Relaxed point defects in TeO3 (P21/m)

Each is one defect in a periodic cell, named by the atoms that it adds and removes. Nearby atoms may have rearranged, and its site needn't be the most stable one. Unless it was free, the lattice is the bulk crystal's, which may come from another functional.

O in place of one Te atom (O85Te27, charge +2), loosely relaxed in r2SCAN:
112
Lattice="7.174 -7.2608 -0.0892 7.174 7.2608 -0.0892 3.4216 0 13.3477" pbc="T T T"
Te 7.177 -0.085 -0.085
Te 7.236 -3.631 -0.043
O 6.488 1.709 0.03
O 6.495 -5.524 0.225
O 7.159 -6.756 0.586
O 8.56 0.413 1.14
O 8.595 3.427 1.064
O 8.642 -4.007 1.176
O 5.863 -0.489 1.239
O 13.26 -0.413 1.243
O 1.287 0.619 1.244
O 5.9 4.154 1.199
O 5.923 -3.148 1.258
O 10.78 -0.356 2.437
O 12.273 1.854 2.409
O 10.764 4.088 2.415
O 10.772 -3.164 2.454
O 3.537 -0.317 2.468
O 5.09 1.863 2.451
O 8.47 -1.779 2.642
O 8.464 5.534 2.598
Te 5.397 -3.59 3.039
Te 8.986 -3.585 3.021
Te 5.381 0.041 3.005
Te 8.969 0.043 2.982
Te 12.55 0.076 3.035
Te 5.388 3.662 3.041
Te 8.983 3.699 2.964
Te 1.796 0.057 3.169
O 9.509 1.87 3.194
O 9.54 -5.4 3.323
O 7.202 3.229 3.441
O 7.201 -4.019 3.514
O 12.872 -1.772 3.459
O 7.181 0.47 3.49
O 14.373 0.511 3.476
O 5.622 -1.773 3.58
O 12.049 3.197 4.71
O 9.413 -3.165 4.822
O 9.417 -0.396 4.782
O 4.849 0.462 4.778
O 12.029 0.464 4.783
O 4.892 3.214 4.811
O 9.391 4.091 4.777
O 2.243 -0.46 4.91
O 8.568 1.81 6.037
O 8.563 -5.451 6.056
O 7.092 -0.439 6.103
O 14.257 -0.447 6.061
O 7.085 4.068 6.143
O 7.089 -3.194 6.15
O 11.959 -1.817 6.226
O 4.767 -1.822 6.279
Te 5.302 -3.638 6.616
Te 8.888 -3.636 6.607
Te 5.301 -0.007 6.583
Te 8.889 -0.004 6.588
Te 12.478 -0.009 6.595
Te 5.305 3.623 6.647
Te 8.888 3.623 6.571
Te 8.887 7.257 6.598
O 5.828 1.802 6.944
O 13.003 1.807 6.887
O 10.695 -4.073 7.04
O 10.689 3.179 6.997
O 9.213 -1.818 7.122
O 10.689 0.431 7.057
O 3.521 0.454 7.079
O 9.214 5.436 7.12
O 15.503 0.426 8.272
O 8.39 -4.091 8.391
O 5.723 -3.23 8.428
O 12.902 -3.233 8.385
O 5.769 -0.471 8.381
O 12.921 -0.476 8.396
O 8.373 0.396 8.392
O 8.38 3.133 8.35
O 3.409 -0.466 9.594
O 12.108 1.755 9.636
O 10.589 -3.233 9.742
O 10.597 -0.477 9.683
O 4.925 1.757 9.718
O 10.583 4.003 9.663
O 8.278 -1.886 9.939
O 8.257 5.369 9.863
Te 15.988 -0.065 10.026
Te 5.218 -0.095 10.135
Te 8.797 3.569 10.149
Te 12.395 3.576 10.107
Te 8.805 -3.705 10.22
Te 12.39 -3.693 10.165
Te 8.804 -0.066 10.196
Te 12.4 -0.069 10.179
O 9.316 -5.518 10.526
O 9.307 1.767 10.564
O 7.011 -4.131 10.731
O 5.574 -1.898 10.688
O 12.698 -1.885 10.733
O 6.999 0.339 10.731
O 14.222 0.306 10.698
O 7.026 3.154 10.748
O 16.6 -0.433 11.9
O 11.875 0.452 11.948
O 11.884 -4.23 11.968
O 9.198 -0.48 12.031
O 4.524 0.05 11.995
O 11.892 3.259 11.968
O 9.194 4.027 12.029
O 10.684 6.254 11.989
O 9.177 -3.429 12.113
O 11.261 -1.854 13.136
Te 10.517 3.435 13.247

O in place of one Te atom (O85Te27, charge +4, atomic moments summing to 1.7 μB), loosely relaxed in r2SCAN:
112
Lattice="7.174 -7.2608 -0.0892 7.174 7.2608 -0.0892 3.4216 0 13.3477" pbc="T T T"
O 7.754 -1.775 -0.053
Te 0.061 0.011 0.021
O 6.628 1.844 -0.035
O 6.635 -5.436 0.115
O 8.647 3.258 1.148
O 8.609 -4.015 1.171
O 13.182 -0.502 1.221
O 5.905 -3.131 1.285
O 1.513 0.359 1.294
O 8.445 0.496 1.298
O 5.914 4.048 1.255
O 5.823 -0.174 1.361
O 5.017 1.702 2.236
O 10.888 -0.532 2.346
O 6.043 0.858 2.271
O 12.184 1.729 2.331
O 10.835 -3.299 2.401
O 10.774 4.089 2.466
O 8.537 -1.807 2.579
O 8.415 5.437 2.688
O 3.68 -0.439 2.768
Te 9.202 -0.049 2.919
Te 5.34 -3.784 2.972
Te 9.044 -3.66 2.977
Te 12.635 -0.026 2.959
Te 8.968 3.619 2.98
Te 1.733 0.002 3.139
Te 5.459 3.705 3.055
O 9.55 -5.468 3.302
O 9.536 1.779 3.321
O 7.203 -4.088 3.535
O 14.352 0.571 3.468
O 7.19 3.015 3.458
O 6.227 -2.099 3.562
O 12.951 -1.807 3.565
O 4.481 -0.629 3.915
O 9.203 -0.474 4.74
O 11.975 0.407 4.679
O 4.567 0.463 4.679
O 12.024 3.25 4.692
O 9.4 -3.191 4.776
O 4.879 3.136 4.762
O 9.375 4.043 4.782
O 2.144 -0.457 4.928
O 8.545 -5.449 6.045
O 14.213 -0.445 6.045
O 8.53 1.823 6.03
O 7.065 -3.181 6.122
O 7.001 -0.38 6.052
O 7.061 4.059 6.1
O 11.901 -1.824 6.169
O 4.771 -1.793 6.251
Te 12.456 -3.618 6.536
Te 12.43 -0.011 6.535
Te 15.995 0.006 6.547
Te 8.864 -3.633 6.587
Te 8.823 0.029 6.597
Te 8.862 3.635 6.597
Te 12.466 3.622 6.551
Te 5.277 -0.028 6.781
O 12.986 1.804 6.81
O 5.801 1.793 6.861
O 10.677 -4.077 6.986
O 10.643 0.453 6.965
O 10.679 3.194 6.989
O 9.173 -1.792 7.061
O 3.489 0.461 7.106
O 9.201 5.452 7.113
O 12.912 -3.213 8.335
O 12.874 -0.445 8.333
O 15.543 0.45 8.323
O 8.38 -4.049 8.371
O 5.728 -3.176 8.429
O 8.332 0.442 8.373
O 8.38 3.199 8.377
O 5.758 -0.465 8.515
O 12.121 1.822 9.594
O 10.603 -3.195 9.657
O 10.592 -0.412 9.692
O 4.956 1.811 9.703
O 10.605 4.069 9.661
O 3.438 -0.418 9.795
O 8.285 -1.804 9.888
O 8.291 5.463 9.908
Te 12.406 -3.618 10.136
Te 12.413 0.008 10.126
Te 15.999 0.009 10.146
Te 12.408 3.646 10.137
Te 8.823 -3.62 10.191
Te 8.803 0.011 10.188
Te 8.824 3.646 10.198
Te 5.231 0.007 10.303
O 9.346 -5.431 10.545
O 9.334 1.82 10.521
O 14.208 0.424 10.641
O 7.038 -4.037 10.707
O 12.701 -1.803 10.673
O 7.035 3.232 10.72
O 5.542 -1.81 10.799
O 7.037 0.427 10.757
O 11.957 3.18 11.934
O 11.942 -4.038 11.952
O 9.206 -3.224 12.042
O 9.183 -0.396 12.046
O 16.391 -0.354 11.99
O 12.002 0.435 11.967
O 9.226 4.048 12.034
O 4.792 0.492 12.088
Te 10.625 -3.621 13.242
Te 10.628 0.038 13.174
Te 10.66 3.659 13.227
O 11.256 5.463 13.191

O in place of one Te atom (O85Te27, charge -2, atomic moments summing to 1.7 μB), loosely relaxed in r2SCAN:
112
Lattice="7.174 -7.2608 -0.0892 7.174 7.2608 -0.0892 3.4216 0 13.3477" pbc="T T T"
O 6.599 1.862 -0.068
O 6.544 -5.418 -0.046
Te 7.112 -0.009 -0.032
O 8.598 -3.967 1.116
O 12.983 -0.408 1.115
O 8.588 3.265 1.111
O 5.874 -3.179 1.248
O 1.327 0.442 1.206
O 8.628 0.402 1.163
O 5.888 4.183 1.191
O 5.968 -0.393 1.289
O 12.239 1.8 2.422
O 5.005 1.896 2.36
O 10.729 3.986 2.443
O 10.678 -3.086 2.49
O 3.562 -0.359 2.496
O 10.755 -0.393 2.475
O 8.346 -1.793 2.713
O 8.415 5.44 2.65
Te 12.585 -0.014 2.942
Te 8.935 -3.632 2.977
Te 1.853 0.006 3.015
Te 8.965 -0.005 2.976
Te 5.329 3.606 2.954
Te 8.94 3.64 2.955
Te 5.385 -3.643 3.062
O 9.508 -5.412 3.274
O 9.452 1.813 3.314
O 14.391 0.38 3.414
O 7.202 -4.197 3.451
O 12.82 -1.839 3.46
O 7.164 3.223 3.462
O 5.921 0.049 3.65
O 7.216 0.654 3.81
O 5.627 -2.028 3.87
O 12.081 0.39 4.741
O 5.117 0.471 4.692
O 9.36 -3.187 4.809
O 9.435 -0.44 4.804
O 12.028 3.026 4.771
O 4.859 3.197 4.807
O 9.388 4.048 4.794
O 2.24 -0.423 4.877
O 8.547 -5.459 6.064
O 14.269 -0.479 6.077
O 8.561 1.792 6.078
O 7.081 4.052 6.141
O 7.073 -3.221 6.154
O 11.948 -1.831 6.229
O 7.127 -0.524 6.192
O 4.744 -1.843 6.362
Te 12.46 3.584 6.522
Te 8.882 -3.643 6.579
Te 1.732 -0.02 6.637
Te 5.351 -0.049 6.64
Te 8.922 -0.022 6.587
Te 12.494 -0.025 6.555
Te 5.289 3.601 6.602
Te 8.887 3.621 6.57
O 5.845 1.787 6.947
O 13.008 1.783 6.918
O 10.681 -4.096 7.028
O 10.709 0.437 7.03
O 3.557 0.462 7
O 9.239 -1.834 7.129
O 10.675 3.17 7.051
O 9.222 5.435 7.117
O 12.881 -3.217 8.339
O 15.579 0.438 8.253
O 8.366 -4.066 8.37
O 5.717 -3.223 8.433
O 12.894 -0.446 8.378
O 8.383 0.426 8.365
O 8.354 3.208 8.36
O 5.726 -0.446 8.453
O 10.566 -3.186 9.646
O 10.57 -0.44 9.646
O 12.08 1.811 9.606
O 10.571 4.079 9.639
O 3.396 -0.425 9.714
O 4.911 1.814 9.656
O 8.241 -1.815 9.853
O 8.248 5.455 9.855
Te 12.361 -3.63 10.127
Te 15.96 0.003 10.073
Te 12.366 3.637 10.124
Te 8.786 -3.615 10.182
Te 5.188 0.004 10.225
Te 8.788 -0.003 10.185
Te 12.352 -0.006 10.163
Te 8.79 3.641 10.169
O 9.299 -5.442 10.489
O 9.303 1.826 10.473
O 14.173 0.417 10.614
O 6.999 -4.038 10.702
O 5.509 -1.808 10.741
O 12.699 -1.823 10.659
O 6.99 0.425 10.689
O 6.999 3.225 10.699
O 11.867 -4.097 11.897
O 16.331 -0.376 11.902
O 11.868 0.438 11.947
O 11.903 3.22 11.908
O 9.152 -3.241 12.005
O 9.148 -0.369 11.982
O 4.692 0.457 11.991
O 9.171 4.045 11.98
O 11.209 -1.827 13.065
O 11.174 5.477 13.107
Te 17.732 0.024 13.156
Te 10.584 3.656 13.241
Te 10.583 -3.6 13.255

O in place of one Te atom (O85Te27, charge -4), loosely relaxed in r2SCAN:
112
Lattice="7.174 -7.2608 -0.0892 7.174 7.2608 -0.0892 3.4216 0 13.3477" pbc="T T T"
Te 7.232 -3.602 -0.065
O 6.599 1.857 -0.006
O 7.56 -6.58 0.383
O 6.763 -5.453 0.598
O 8.732 -3.835 1.143
O 5.865 -3.175 1.242
O 12.805 -0.517 1.184
O 5.851 -0.412 1.23
O 8.563 0.369 1.153
O 1.609 0.694 1.187
O 8.578 3.14 1.198
O 5.843 4.017 1.266
O 10.758 -3.175 2.528
O 3.546 -0.38 2.539
O 10.635 -0.44 2.547
O 5.045 1.825 2.522
O 12.134 1.841 2.481
O 10.739 4.086 2.47
O 8.357 -1.8 2.745
O 8.432 5.469 2.657
Te 12.517 -0.056 2.864
Te 5.368 -3.642 3.019
Te 8.975 -3.597 3.009
Te 5.347 0.011 3.021
Te 8.906 0.024 3.001
Te 8.949 3.64 2.966
Te 5.399 3.652 3.046
Te 1.741 0.051 3.087
O 9.461 1.825 3.337
O 9.505 -5.394 3.384
O 14.323 0.474 3.403
O 7.183 -4.073 3.472
O 7.138 0.466 3.516
O 7.187 3.197 3.549
O 12.832 -1.852 3.611
O 5.639 -1.809 3.562
O 12.04 0.412 4.692
O 12.049 3.218 4.731
O 9.381 -3.172 4.831
O 9.35 -0.435 4.812
O 4.855 0.404 4.818
O 4.868 3.151 4.826
O 9.387 4.069 4.792
O 2.188 -0.414 4.893
O 14.254 -0.456 6.043
O 8.546 1.809 6.032
O 8.537 -5.447 6.074
O 7.079 -3.194 6.134
O 7.071 -0.45 6.127
O 7.077 4.081 6.144
O 11.913 -1.834 6.202
O 4.763 -1.824 6.304
Te 12.461 -0.018 6.494
Te 16.046 -0.004 6.527
Te 12.47 3.62 6.538
Te 8.877 -3.636 6.603
Te 5.293 -0.01 6.637
Te 8.875 -0.007 6.574
Te 5.293 3.621 6.619
Te 8.876 3.618 6.574
O 12.994 1.798 6.823
O 5.843 1.809 6.917
O 10.682 -4.078 7.027
O 10.683 0.436 6.987
O 10.682 3.168 6.997
O 9.198 -1.822 7.123
O 3.51 0.471 7.059
O 9.231 5.43 7.083
O 12.892 -3.172 8.319
O 12.872 -0.453 8.301
O 8.401 0.407 8.336
O 15.544 0.394 8.303
O 8.383 3.141 8.339
O 8.37 -4.068 8.366
O 5.722 -3.238 8.422
O 5.75 -0.436 8.421
O 4.931 1.842 9.528
O 12.101 1.788 9.531
O 10.597 -0.464 9.629
O 3.425 -0.443 9.578
O 10.583 4.041 9.639
O 10.584 -3.175 9.678
O 8.246 5.367 9.745
O 8.31 -1.858 9.902
Te 12.377 -3.68 10.099
Te 12.4 -0.025 10.105
Te 12.377 3.595 10.143
Te 8.817 -3.678 10.202
Te 16.034 -0.098 10.173
Te 5.178 -0.013 10.232
Te 8.828 -0.023 10.163
Te 8.801 3.613 10.175
O 9.372 1.794 10.442
O 9.346 -5.451 10.469
O 12.692 -1.857 10.634
O 7.084 0.387 10.588
O 14.16 0.379 10.564
O 7.025 -4.092 10.693
O 5.563 -1.88 10.677
O 7.003 3.163 10.671
O 11.906 -4.094 11.922
O 16.384 -0.435 11.874
O 11.903 0.395 11.907
O 4.922 0.459 11.911
O 11.889 3.051 11.874
O 9.191 -0.381 12.013
O 9.122 3.927 12.001
O 9.182 -3.334 12.059
O 11.228 5.403 13.145
O 11.162 -1.782 13.158
Te 10.585 0.055 13.241
Te 10.637 3.736 13.231

O in place of one Te atom (O85Te27, charge +3, atomic moments summing to 2.6 μB), loosely relaxed in r2SCAN:
112
Lattice="7.174 -7.2608 -0.0892 7.174 7.2608 -0.0892 3.4216 0 13.3477" pbc="T T T"
Te 7.21 -3.613 -0.09
O 7.762 -1.755 -0.066
Te 0.061 0.023 0.021
O 6.637 1.855 -0.043
O 6.646 -5.43 0.109
O 8.669 -3.964 1.124
O 8.658 3.267 1.136
O 13.172 -0.471 1.211
O 5.919 4.094 1.239
O 5.916 -3.14 1.26
O 5.747 -0.108 1.342
O 1.502 0.369 1.295
O 8.415 0.501 1.314
O 4.987 1.79 2.183
O 10.869 -0.489 2.323
O 5.978 0.844 2.27
O 10.809 -3.264 2.429
O 12.206 1.778 2.378
O 10.803 4.065 2.499
O 8.501 -1.805 2.604
O 8.441 5.437 2.684
O 3.688 -0.388 2.854
Te 9.181 -0.062 2.932
Te 5.44 -3.715 3.019
Te 9.002 -3.678 2.977
Te 12.617 0.005 2.951
Te 9 3.621 2.972
Te 5.444 3.702 3.035
Te 1.723 0.007 3.14
O 9.573 -5.476 3.286
O 9.513 1.764 3.324
O 7.242 -4.225 3.431
O 7.195 3.05 3.437
O 6.01 -1.926 3.498
O 12.911 -1.796 3.531
O 14.346 0.482 3.511
O 4.264 -0.726 4.05
O 4.779 0.396 4.683
O 11.97 0.4 4.69
O 12.058 3.217 4.714
O 9.396 -3.203 4.776
O 9.24 -0.473 4.753
O 4.888 3.138 4.755
O 9.381 4.036 4.789
O 2.125 -0.447 4.938
O 8.536 1.806 6.044
O 8.536 -5.462 6.062
O 7.074 -3.202 6.117
O 14.218 -0.468 6.072
O 7.03 -0.415 6.083
O 7.071 4.046 6.105
O 11.91 -1.836 6.174
O 4.777 -1.82 6.277
Te 12.437 -0.023 6.53
Te 12.475 3.603 6.546
Te 8.871 -3.644 6.578
Te 8.836 0.009 6.607
Te 16.005 -0.005 6.553
Te 5.288 3.625 6.608
Te 8.874 3.622 6.597
Te 5.279 -0.041 6.733
O 5.802 1.778 6.846
O 12.984 1.786 6.842
O 10.682 -4.091 6.98
O 10.651 0.435 6.981
O 10.685 3.178 7.003
O 9.187 -1.807 7.074
O 3.493 0.44 7.098
O 9.203 5.439 7.122
O 12.913 -3.225 8.324
O 12.868 -0.458 8.337
O 15.545 0.444 8.327
O 8.387 -4.047 8.371
O 5.738 -3.188 8.428
O 8.347 0.436 8.382
O 8.379 3.196 8.38
O 5.748 -0.453 8.493
O 10.605 -3.194 9.642
O 12.124 1.82 9.596
O 10.594 -0.416 9.715
O 4.958 1.813 9.694
O 10.608 4.065 9.655
O 3.436 -0.418 9.79
O 8.286 -1.801 9.9
O 8.293 5.463 9.909
Te 12.406 -3.616 10.126
Te 12.418 0.007 10.12
Te 16.002 0.01 10.145
Te 12.411 3.646 10.133
Te 8.829 -3.618 10.189
Te 8.804 0.012 10.194
Te 8.825 3.647 10.196
Te 5.231 0.009 10.284
O 9.346 -5.431 10.541
O 9.332 1.822 10.525
O 14.21 0.422 10.639
O 7.042 -4.03 10.71
O 12.704 -1.801 10.669
O 7.035 0.428 10.75
O 7.035 3.238 10.72
O 5.542 -1.805 10.784
O 11.927 -4.032 11.934
O 11.956 3.193 11.929
O 9.223 -3.226 12.033
O 16.392 -0.348 11.986
O 12.01 0.45 11.964
O 9.23 4.048 12.027
O 9.181 -0.382 12.055
O 4.784 0.492 12.071
Te 10.641 0.049 13.17
Te 10.662 3.674 13.232
O 11.257 5.477 13.171

O in place of one Te atom (O85Te27, charge +1, atomic moments summing to 0.9 μB), loosely relaxed in r2SCAN:
112
Lattice="7.174 -7.2608 -0.0892 7.174 7.2608 -0.0892 3.4216 0 13.3477" pbc="T T T"
Te 7.177 -0.1 -0.089
Te 7.092 3.424 -0.089
Te 7.249 -3.663 -0.041
O 6.487 1.697 0.006
O 7.407 -6.657 0.578
O 6.696 -5.433 0.675
O 8.542 0.403 1.146
O 8.589 3.395 1.067
O 8.737 -3.892 1.156
O 5.9 -3.168 1.241
O 5.867 -0.497 1.235
O 12.887 -0.507 1.188
O 1.539 0.608 1.18
O 5.888 4.104 1.206
O 10.753 4.089 2.428
O 10.784 -3.165 2.492
O 10.702 -0.402 2.492
O 3.564 -0.344 2.492
O 5.09 1.849 2.47
O 12.15 1.834 2.48
O 8.451 5.515 2.597
O 8.419 -1.782 2.692
Te 5.393 -3.624 3.025
Te 8.988 -3.586 3.016
Te 5.374 0.015 3.006
Te 8.934 0.036 2.997
Te 12.515 0.008 2.969
Te 8.975 3.699 2.969
Te 1.792 0.075 3.094
Te 5.394 3.652 3.064
O 9.47 1.865 3.215
O 9.532 -5.389 3.373
O 14.341 0.489 3.352
O 7.198 -4.057 3.485
O 12.852 -1.817 3.547
O 7.159 0.469 3.512
O 7.205 3.211 3.457
O 5.634 -1.799 3.575
O 12.048 3.199 4.716
O 9.402 -3.153 4.829
O 9.399 -0.385 4.803
O 4.844 0.44 4.781
O 12.041 0.431 4.754
O 4.894 3.17 4.832
O 9.388 4.089 4.785
O 2.208 -0.442 4.867
O 14.252 -0.447 6.037
O 8.549 -5.445 6.057
O 7.085 -3.195 6.149
O 7.088 -0.44 6.11
O 8.556 1.815 6.054
O 11.94 -1.831 6.246
O 7.08 4.069 6.153
O 4.763 -1.826 6.283
Te 12.473 3.617 6.522
Te 8.886 -3.632 6.606
Te 5.296 -0.012 6.575
Te 8.884 -0.002 6.594
Te 12.471 -0.016 6.563
Te 8.885 3.628 6.572
Te 1.708 -0.003 6.651
Te 5.3 3.614 6.65
O 12.992 1.799 6.877
O 10.689 -4.08 7.043
O 10.687 0.432 7.049
O 5.825 1.793 6.955
O 10.685 3.183 7.005
O 9.202 -1.815 7.135
O 3.514 0.449 7.064
O 9.21 5.444 7.107
O 15.507 0.419 8.251
O 8.387 -4.083 8.392
O 5.722 -3.239 8.425
O 12.91 -3.235 8.382
O 5.775 -0.48 8.369
O 12.914 -0.466 8.38
O 8.376 0.412 8.394
O 8.383 3.151 8.358
O 3.417 -0.464 9.572
O 12.107 1.761 9.637
O 10.597 -3.233 9.71
O 10.595 -0.474 9.678
O 4.94 1.763 9.686
O 10.589 4.011 9.662
O 8.28 -1.87 9.92
O 8.269 5.38 9.877
Te 16.001 -0.051 10.012
Te 5.225 -0.085 10.115
Te 12.398 3.579 10.109
Te 8.815 -3.684 10.219
Te 12.39 -3.693 10.16
Te 8.807 -0.054 10.198
Te 12.402 -0.068 10.168
Te 8.805 3.582 10.156
O 9.321 -5.502 10.501
O 9.318 1.779 10.56
O 7.015 -4.117 10.727
O 5.573 -1.892 10.675
O 12.701 -1.881 10.72
O 7.005 0.35 10.714
O 14.225 0.32 10.673
O 7.033 3.165 10.744
O 16.634 -0.354 11.9
O 4.56 0.109 11.941
O 11.882 0.44 11.943
O 11.903 -4.236 11.953
O 9.185 -0.467 12.027
O 11.886 3.265 11.967
O 9.209 4.048 12.034
O 10.709 6.323 11.982
O 9.199 -3.404 12.08
O 11.242 -1.865 13.116

O in place of one Te atom (O85Te27, charge -1, atomic moments summing to 0.8 μB), loosely relaxed in r2SCAN:
112
Lattice="7.174 -7.2608 -0.0892 7.174 7.2608 -0.0892 3.4216 0 13.3477" pbc="T T T"
Te 7.156 3.614 -0.089
O 6.592 -5.453 -0.001
Te 0.009 -0.009 0.004
O 6.579 1.796 -0.042
O 8.601 -4.008 1.138
O 13.042 -0.442 1.147
O 8.627 0.412 1.099
O 5.883 -3.182 1.218
O 6.021 -0.57 1.245
O 1.418 0.366 1.217
O 8.531 3.208 1.162
O 5.857 4.076 1.242
O 10.785 -3.28 2.44
O 10.789 -0.394 2.444
O 5.334 1.786 2.426
O 12.291 1.848 2.407
O 10.711 3.952 2.362
O 3.589 -0.484 2.537
O 8.484 -1.799 2.618
O 8.363 5.414 2.695
Te 9 0.02 2.917
Te 12.605 0.044 2.938
Te 5.358 -3.566 3.048
Te 8.971 -3.648 2.98
Te 8.969 3.639 2.98
Te 1.867 -0.047 3.057
O 5.915 0.593 3.069
Te 5.428 3.669 3.062
O 9.512 -5.449 3.268
O 9.52 1.821 3.29
O 14.408 0.448 3.398
O 7.188 -3.993 3.52
O 5.396 -1.789 3.55
O 12.835 -1.787 3.504
O 7.157 0.694 3.622
O 7.211 3.237 3.574
O 12.04 0.421 4.718
O 12.054 3.109 4.747
O 9.404 -3.197 4.794
O 9.311 -0.423 4.759
O 4.886 3.193 4.826
O 9.428 4.047 4.805
O 2.201 -0.446 4.922
O 4.698 0.463 4.905
O 8.536 -5.447 6.065
O 7.049 -0.432 6.13
O 14.238 -0.447 6.059
O 8.533 1.82 6.062
O 7.071 -3.187 6.168
O 11.935 -1.828 6.22
O 7.08 4.086 6.169
O 4.753 -1.837 6.348
Te 12.455 -0.006 6.53
Te 16.041 -0.007 6.503
Te 12.451 3.612 6.531
Te 8.875 -3.634 6.576
Te 5.267 0.001 6.648
Te 8.856 0 6.563
Te 5.298 3.615 6.646
Te 8.886 3.634 6.586
O 12.983 1.798 6.895
O 10.677 -4.075 7.023
O 10.664 0.437 6.986
O 5.827 1.825 7.027
O 9.199 -1.812 7.093
O 10.671 3.169 7.052
O 9.197 5.439 7.14
O 3.478 0.443 7.175
O 12.878 -0.45 8.344
O 15.512 0.413 8.295
O 8.377 -4.07 8.372
O 5.712 -3.222 8.448
O 12.881 -3.186 8.37
O 8.358 0.421 8.358
O 8.36 3.195 8.377
O 5.714 -0.45 8.452
O 10.574 -0.446 9.641
O 12.092 1.801 9.596
O 10.574 -3.2 9.667
O 4.909 1.803 9.688
O 10.571 4.058 9.673
O 3.397 -0.456 9.757
O 8.25 -1.831 9.866
O 8.251 5.432 9.901
Te 12.369 -3.64 10.144
Te 12.373 -0.02 10.12
Te 15.965 -0.015 10.103
Te 12.372 3.621 10.138
Te 8.792 -3.638 10.186
Te 5.195 -0.016 10.229
Te 8.788 -0.02 10.167
Te 8.791 3.618 10.186
O 9.307 -5.459 10.506
O 9.307 1.799 10.492
O 14.175 0.395 10.631
O 7.005 -4.056 10.716
O 12.694 -1.825 10.668
O 7.003 0.403 10.701
O 7.002 3.204 10.718
O 5.517 -1.828 10.759
O 11.894 -4.109 11.923
O 16.351 -0.386 11.936
O 11.902 0.444 11.906
O 11.899 3.183 11.932
O 9.168 -3.271 12.012
O 9.172 -0.398 11.983
O 4.728 0.426 12.014
O 9.161 3.995 12.021
O 11.225 -1.842 13.059
O 11.171 5.428 13.149
Te 10.604 -0.026 13.221
Te 10.595 -3.632 13.257

O in place of one Te atom (O85Te27, charge -3, atomic moments summing to 0.8 μB), loosely relaxed in r2SCAN:
112
Lattice="7.174 -7.2608 -0.0892 7.174 7.2608 -0.0892 3.4216 0 13.3477" pbc="T T T"
Te 7.258 -3.603 -0.05
O 6.596 1.845 0.025
O 7.587 -6.572 0.438
O 6.797 -5.43 0.644
O 8.579 3.38 1.089
O 8.76 -3.81 1.155
O 5.891 -3.152 1.246
O 12.801 -0.502 1.185
O 5.863 -0.41 1.24
O 8.557 0.408 1.15
O 1.651 0.708 1.195
O 5.819 4.052 1.238
O 10.747 4.115 2.445
O 10.764 -3.136 2.544
O 10.642 -0.402 2.544
O 5.049 1.849 2.518
O 12.142 1.863 2.481
O 3.559 -0.352 2.553
O 8.441 5.53 2.629
O 8.365 -1.77 2.743
Te 12.526 -0.031 2.865
Te 8.951 3.699 2.924
Te 5.378 -3.621 3.018
Te 8.979 -3.564 3.024
Te 5.36 0.032 3.028
Te 8.911 0.054 2.998
Te 5.397 3.675 3.041
Te 1.764 0.098 3.105
O 9.453 1.876 3.249
O 9.522 -5.358 3.409
O 14.336 0.51 3.39
O 7.191 -4.045 3.484
O 7.145 0.49 3.532
O 7.196 3.212 3.477
O 5.642 -1.79 3.572
O 12.856 -1.834 3.603
O 12.052 0.422 4.697
O 12.052 3.23 4.728
O 9.38 -3.148 4.848
O 9.369 -0.401 4.808
O 4.856 0.42 4.826
O 4.885 3.158 4.822
O 9.379 4.09 4.765
O 2.199 -0.401 4.899
O 14.261 -0.453 6.049
O 8.557 1.809 6.018
O 8.54 -5.448 6.089
O 7.077 -0.451 6.131
O 7.078 4.077 6.128
O 7.084 -3.194 6.159
O 11.92 -1.831 6.207
O 4.768 -1.822 6.31
Te 12.467 -0.016 6.501
Te 16.053 -0.006 6.531
Te 8.88 3.62 6.543
Te 12.47 3.621 6.538
Te 8.881 -3.638 6.618
Te 5.299 -0.008 6.639
Te 8.881 -0.008 6.577
Te 5.296 3.621 6.617
O 12.992 1.798 6.834
O 5.846 1.809 6.93
O 10.687 -4.086 7.024
O 10.689 0.433 7.005
O 10.679 3.172 6.988
O 9.203 -1.825 7.135
O 3.514 0.457 7.088
O 9.229 5.426 7.083
O 12.88 -3.179 8.324
O 12.895 -0.456 8.315
O 8.396 0.386 8.345
O 15.553 0.377 8.317
O 8.378 3.13 8.31
O 8.381 -4.102 8.388
O 5.714 -3.254 8.431
O 5.746 -0.452 8.427
O 4.911 1.811 9.535
O 3.423 -0.509 9.623
O 10.612 -0.502 9.641
O 12.127 1.762 9.561
O 10.57 -3.228 9.69
O 10.572 4.015 9.66
O 8.247 5.339 9.76
O 8.312 -1.895 9.919
Te 12.369 -3.708 10.097
Te 12.415 -0.057 10.12
Te 8.784 3.559 10.139
Te 12.375 3.581 10.146
Te 8.809 -3.724 10.227
Te 8.837 -0.065 10.164
Te 16.044 -0.145 10.157
Te 5.201 -0.031 10.236
O 9.38 1.755 10.416
O 9.332 -5.525 10.531
O 12.702 -1.885 10.644
O 14.203 0.331 10.605
O 7.091 0.358 10.612
O 6.992 3.11 10.62
O 7.019 -4.131 10.718
O 5.584 -1.901 10.679
O 11.923 -4.115 11.93
O 16.358 -0.551 11.94
O 4.852 0.414 11.906
O 11.914 0.403 11.909
O 11.862 3.088 11.897
O 9.196 -0.391 12.02
O 9.013 3.821 11.991
O 9.191 -3.379 12.073
O 10.91 5.49 12.826
O 11.181 -1.783 13.142
Te 10.59 0.042 13.245
Te 10.531 3.716 13.181
